Relaxed structures from a DFT study of SiH2I2 adsorbed on bare W(110)

They can include metastable forms and reference structures, such as a clean host or a free molecule. Learned potentials proposed many of the starting structures, and made any amorphous part.

A slab (H2I2SiW64), relaxed in r2SCAN+rVV10 with the first 32 atoms held:
69
Lattice="10.9511 0 0 -3.6504 10.3248 0 0 0 28" pbc="T T F"
W 0.913 1.291 5
W 3.65 1.291 5
W 6.388 1.291 5
W 9.126 1.291 5
W 0 3.872 5
W 2.738 3.872 5
W 5.476 3.872 5
W 8.213 3.872 5
W -0.913 6.453 5
W 1.825 6.453 5
W 4.563 6.453 5
W 7.301 6.453 5
W -1.825 9.034 5
W 0.913 9.034 5
W 3.65 9.034 5
W 6.388 9.034 5
W 0 0 7.235
W 2.738 0 7.235
W 5.476 0 7.235
W 8.213 0 7.235
W -0.913 2.581 7.235
W 1.825 2.581 7.235
W 4.563 2.581 7.235
W 7.301 2.581 7.235
W -1.825 5.162 7.235
W 0.913 5.162 7.235
W 3.65 5.162 7.235
W 6.388 5.162 7.235
W -2.738 7.744 7.235
W 0 7.744 7.235
W 2.738 7.744 7.235
W 5.476 7.744 7.235
W 0.903 1.282 9.462
W 3.641 1.282 9.468
W 6.376 1.289 9.473
W 9.12 1.298 9.486
W -0.002 3.862 9.487
W 2.738 3.879 9.494
W 5.475 3.866 9.495
W 8.211 3.878 9.497
W 4.569 6.446 9.482
W -0.906 6.461 9.469
W 1.836 6.461 9.465
W 7.315 6.455 9.471
W -1.823 9.029 9.468
W 0.91 9.039 9.469
W 3.651 9.036 9.472
W 6.385 9.034 9.471
W 5.469 7.749 11.633
W -0.004 7.779 11.642
W 2.743 7.754 11.626
W 8.187 7.751 11.626
W -0.911 10.293 11.639
W 1.849 10.318 11.627
W 4.571 10.318 11.637
W 7.289 10.319 11.626
W -0.861 2.534 11.684
W 1.802 2.517 11.668
W 4.611 2.556 11.691
W 7.33 2.562 11.679
W 0.935 5.243 11.671
W 3.607 5.209 11.707
W 6.359 5.193 11.667
W 9.095 5.184 11.698
H 3.102 1.581 12.718
H -0.378 6.13 12.735
Si 1.724 3.992 13.63
I 8.827 3.469 13.99
I 4.973 4.24 13.998

A slab (H2I2SiW64), relaxed in r2SCAN+rVV10 with the first 32 atoms held:
69
Lattice="10.9511 0 0 -3.6504 10.3248 0 0 0 28" pbc="T T F"
W 0.913 1.291 5
W 3.65 1.291 5
W 6.388 1.291 5
W 9.126 1.291 5
W 0 3.872 5
W 2.738 3.872 5
W 5.476 3.872 5
W 8.213 3.872 5
W -0.913 6.453 5
W 1.825 6.453 5
W 4.563 6.453 5
W 7.301 6.453 5
W -1.825 9.034 5
W 0.913 9.034 5
W 3.65 9.034 5
W 6.388 9.034 5
W 0 0 7.235
W 2.738 0 7.235
W 5.476 0 7.235
W 8.213 0 7.235
W -0.913 2.581 7.235
W 1.825 2.581 7.235
W 4.563 2.581 7.235
W 7.301 2.581 7.235
W -1.825 5.162 7.235
W 0.913 5.162 7.235
W 3.65 5.162 7.235
W 6.388 5.162 7.235
W -2.738 7.744 7.235
W 0 7.744 7.235
W 2.738 7.744 7.235
W 5.476 7.744 7.235
W -0.011 3.856 9.447
W 0.915 1.283 9.479
W 3.648 1.276 9.457
W 6.384 1.299 9.489
W 9.121 1.311 9.469
W 2.738 3.872 9.491
W 5.465 3.882 9.481
W 8.196 3.879 9.482
W -0.905 6.445 9.481
W 1.823 6.455 9.461
W 4.558 6.456 9.505
W 7.308 6.467 9.454
W -1.81 9.024 9.476
W 0.924 9.032 9.492
W 3.661 9.045 9.47
W 6.388 9.041 9.484
W 5.428 0.039 11.639
W 1.821 2.554 11.626
W 10.025 2.574 11.613
W 9.101 5.166 11.622
W -2.714 7.742 11.635
W -3.63 10.316 11.626
W -0.902 10.315 11.643
W 8.205 0.034 11.659
W 4.533 2.568 11.666
W 7.322 2.551 11.655
W 0.882 5.1 11.67
W 3.612 5.195 11.701
W 6.4 5.194 11.665
W 5.55 7.728 11.663
W 0.009 7.753 11.718
W 2.759 7.774 11.722
H 1.044 4.895 13.479
Si 1.565 6.542 13.525
I 5.09 4.155 13.945
I 4.273 8.771 13.947
H 1.701 6.542 15.005

A slab (H2I2SiW64), relaxed in rev-vdW-DF2 with the first 32 atoms held:
69
Lattice="10.9873 0 0 -3.6624 10.3589 0 0 0 28.0924" pbc="T T F"
W 0.916 1.295 5.016
W 3.662 1.295 5.016
W 6.409 1.295 5.016
W 9.156 1.295 5.016
W 0 3.885 5.016
W 2.747 3.885 5.016
W 5.494 3.885 5.016
W 8.24 3.885 5.016
W -0.916 6.474 5.016
W 1.831 6.474 5.016
W 4.578 6.474 5.016
W 7.325 6.474 5.016
W -1.831 9.064 5.016
W 0.916 9.064 5.016
W 3.662 9.064 5.016
W 6.409 9.064 5.016
W 0 0 7.259
W 2.747 0 7.259
W 5.494 0 7.259
W 8.24 0 7.259
W -0.916 2.59 7.259
W 1.831 2.59 7.259
W 4.578 2.59 7.259
W 7.325 2.59 7.259
W -1.831 5.179 7.259
W 0.916 5.179 7.259
W 3.662 5.179 7.259
W 6.409 5.179 7.259
W -2.747 7.77 7.259
W 0 7.77 7.259
W 2.747 7.77 7.259
W 5.494 7.77 7.259
W 0.908 1.297 9.512
W 3.656 1.286 9.481
W 6.408 1.299 9.518
W 9.146 1.302 9.508
W 0 3.885 9.466
W 2.752 3.884 9.518
W 5.494 3.885 9.476
W 8.236 3.884 9.518
W -0.907 6.471 9.512
W 1.841 6.467 9.508
W 4.579 6.469 9.518
W 7.331 6.483 9.481
W -1.831 9.064 9.52
W 0.921 9.057 9.512
W 3.662 9.064 9.466
W 6.404 9.071 9.512
W 2.749 0.002 11.67
W -0.907 2.61 11.672
W 1.811 2.569 11.656
W 4.554 2.556 11.722
W -1.811 5.2 11.656
W 0.907 5.159 11.672
W 6.433 5.213 11.722
W -0.026 7.787 11.693
W 2.763 7.784 11.672
W 5.507 7.795 11.656
W 8.239 7.767 11.67
W -3.636 10.34 11.693
W 1.818 10.333 11.656
W 4.562 10.344 11.672
W 7.284 2.619 11.754
W 3.704 5.15 11.755
H 4.434 2.387 13.505
H 6.551 5.383 13.504
Si 5.493 3.885 13.739
I 8.79 1.554 13.993
I 2.196 6.217 13.992

A slab (H2I2SiW64), relaxed in vdW-DF2 with the first 32 atoms held:
69
Lattice="11.2424 0 0 -3.7475 10.5994 0 0 0 28.7448" pbc="T T F"
W 0.937 1.325 5.133
W 3.747 1.325 5.133
W 6.558 1.325 5.133
W 9.369 1.325 5.133
W 0 3.975 5.133
W 2.811 3.975 5.133
W 5.622 3.975 5.133
W 8.431 3.975 5.133
W -0.937 6.625 5.133
W 1.873 6.625 5.133
W 4.684 6.625 5.133
W 7.495 6.625 5.133
W -1.874 9.274 5.133
W 0.937 9.274 5.133
W 3.747 9.274 5.133
W 6.558 9.274 5.133
W 0 0 7.428
W 2.811 0 7.428
W 5.622 0 7.428
W 8.431 0 7.428
W -0.937 2.65 7.428
W 1.873 2.65 7.428
W 4.684 2.65 7.428
W 7.495 2.65 7.428
W -1.874 5.299 7.428
W 0.937 5.299 7.428
W 3.747 5.299 7.428
W 6.558 5.299 7.428
W -2.811 7.95 7.428
W 0 7.95 7.428
W 2.811 7.95 7.428
W 5.622 7.95 7.428
W 0.931 1.328 9.732
W 3.736 1.308 9.706
W 6.551 1.333 9.741
W 9.358 1.332 9.734
W 0 3.975 9.725
W 2.821 3.97 9.741
W 5.622 3.975 9.717
W 8.422 3.979 9.741
W -0.931 6.621 9.732
W 1.884 6.617 9.734
W 4.691 6.616 9.741
W 7.507 6.641 9.706
W -1.874 9.274 9.739
W 0.943 9.27 9.732
W 3.747 9.274 9.725
W 6.552 9.28 9.732
W 1.848 2.641 11.938
W -0.932 2.654 11.947
W -1.848 5.308 11.938
W 0.931 5.295 11.947
W -2.804 7.96 11.936
W 2.813 7.956 11.947
W 5.621 7.976 11.938
W -0.944 10.589 11.936
W 1.874 10.573 11.938
W 4.682 10.592 11.947
W 11.239 0.003 11.954
W 4.657 2.61 11.973
W 7.538 2.62 12.013
W 3.705 5.33 12.014
W 6.586 5.339 11.973
W 0.004 7.946 11.954
H 4.634 2.58 13.842
H 6.606 5.37 13.841
Si 5.621 3.975 13.892
I 7.44 2.688 15.335
I 3.801 5.263 15.334

A slab (H2I2SiW64), relaxed in rev-vdW-DF2 with the first 32 atoms held:
69
Lattice="10.9873 0 0 -3.6624 10.3589 0 0 0 28.0924" pbc="T T F"
W 0.916 1.295 5.016
W 3.662 1.295 5.016
W 6.409 1.295 5.016
W 9.156 1.295 5.016
W 0 3.885 5.016
W 2.747 3.885 5.016
W 5.494 3.885 5.016
W 8.24 3.885 5.016
W -0.916 6.474 5.016
W 1.831 6.474 5.016
W 4.578 6.474 5.016
W 7.325 6.474 5.016
W -1.831 9.064 5.016
W 0.916 9.064 5.016
W 3.662 9.064 5.016
W 6.409 9.064 5.016
W 0 0 7.259
W 2.747 0 7.259
W 5.494 0 7.259
W 8.24 0 7.259
W -0.916 2.59 7.259
W 1.831 2.59 7.259
W 4.578 2.59 7.259
W 7.325 2.59 7.259
W -1.831 5.179 7.259
W 0.916 5.179 7.259
W 3.662 5.179 7.259
W 6.409 5.179 7.259
W -2.747 7.77 7.259
W 0 7.77 7.259
W 2.747 7.77 7.259
W 5.494 7.77 7.259
W 0.919 1.286 9.506
W 3.661 1.281 9.486
W 6.405 1.303 9.515
W 9.152 1.315 9.496
W -0.012 3.867 9.474
W 2.746 3.885 9.519
W 5.482 3.894 9.509
W 8.223 3.893 9.51
W -0.908 6.465 9.51
W 1.83 6.477 9.489
W 4.574 6.477 9.53
W 7.332 6.487 9.483
W -1.815 9.053 9.506
W 0.927 9.062 9.519
W 3.674 9.076 9.493
W 6.409 9.07 9.511
W 5.447 0.04 11.669
W 8.232 0.031 11.69
W 1.825 2.559 11.659
W 4.553 2.582 11.697
W 7.35 2.556 11.68
W 10.061 2.58 11.651
W 0.882 5.114 11.701
W 3.617 5.217 11.725
W 6.419 5.201 11.699
W 9.13 5.179 11.657
W 5.574 7.747 11.691
W -2.719 7.769 11.673
W 0.003 7.783 11.749
W 2.77 7.807 11.746
W -0.906 10.349 11.681
W -3.64 10.353 11.66
H 1.042 4.922 13.523
Si 1.558 6.581 13.563
I 5.055 4.205 14.001
I 4.309 8.785 13.994
H 1.7 6.583 15.053

A slab (H2I2SiW64), relaxed in vdW-DF2 with the first 32 atoms held:
69
Lattice="11.2424 0 0 -3.7475 10.5994 0 0 0 28.7448" pbc="T T F"
W 0.937 1.325 5.133
W 3.747 1.325 5.133
W 6.558 1.325 5.133
W 9.369 1.325 5.133
W 0 3.975 5.133
W 2.811 3.975 5.133
W 5.622 3.975 5.133
W 8.431 3.975 5.133
W -0.937 6.625 5.133
W 1.873 6.625 5.133
W 4.684 6.625 5.133
W 7.495 6.625 5.133
W -1.874 9.274 5.133
W 0.937 9.274 5.133
W 3.747 9.274 5.133
W 6.558 9.274 5.133
W 0 0 7.428
W 2.811 0 7.428
W 5.622 0 7.428
W 8.431 0 7.428
W -0.937 2.65 7.428
W 1.873 2.65 7.428
W 4.684 2.65 7.428
W 7.495 2.65 7.428
W -1.874 5.299 7.428
W 0.937 5.299 7.428
W 3.747 5.299 7.428
W 6.558 5.299 7.428
W -2.811 7.95 7.428
W 0 7.95 7.428
W 2.811 7.95 7.428
W 5.622 7.95 7.428
W 0.94 1.317 9.729
W 3.747 1.316 9.71
W 6.556 1.333 9.735
W 9.365 1.342 9.721
W -0.01 3.959 9.697
W 2.806 3.979 9.744
W 5.609 3.984 9.737
W 8.415 3.983 9.732
W -0.928 6.613 9.734
W 1.871 6.63 9.727
W 7.498 6.636 9.709
W -1.857 9.262 9.728
W 0.951 9.276 9.737
W 3.762 9.286 9.72
W 6.558 9.278 9.735
W 4.679 6.628 9.755
W 0.026 -0.001 11.93
W 5.573 0.037 11.932
W 1.864 2.621 11.93
W 7.527 2.608 11.943
W 10.298 2.642 11.925
W 9.341 5.3 11.923
W -2.784 7.954 11.944
W 8.418 0.03 11.97
W 4.663 2.637 11.975
W 0.909 5.235 11.994
W 3.707 5.331 11.986
W 6.57 5.317 11.975
W 5.7 7.926 11.963
W -0.01 7.98 12.024
W 2.831 7.98 12.034
W -0.931 10.593 11.954
H 1.072 5.191 13.858
Si 1.471 6.838 13.886
I 5.131 4.334 14.429
I 4.505 8.996 14.429
H 1.614 6.865 15.366
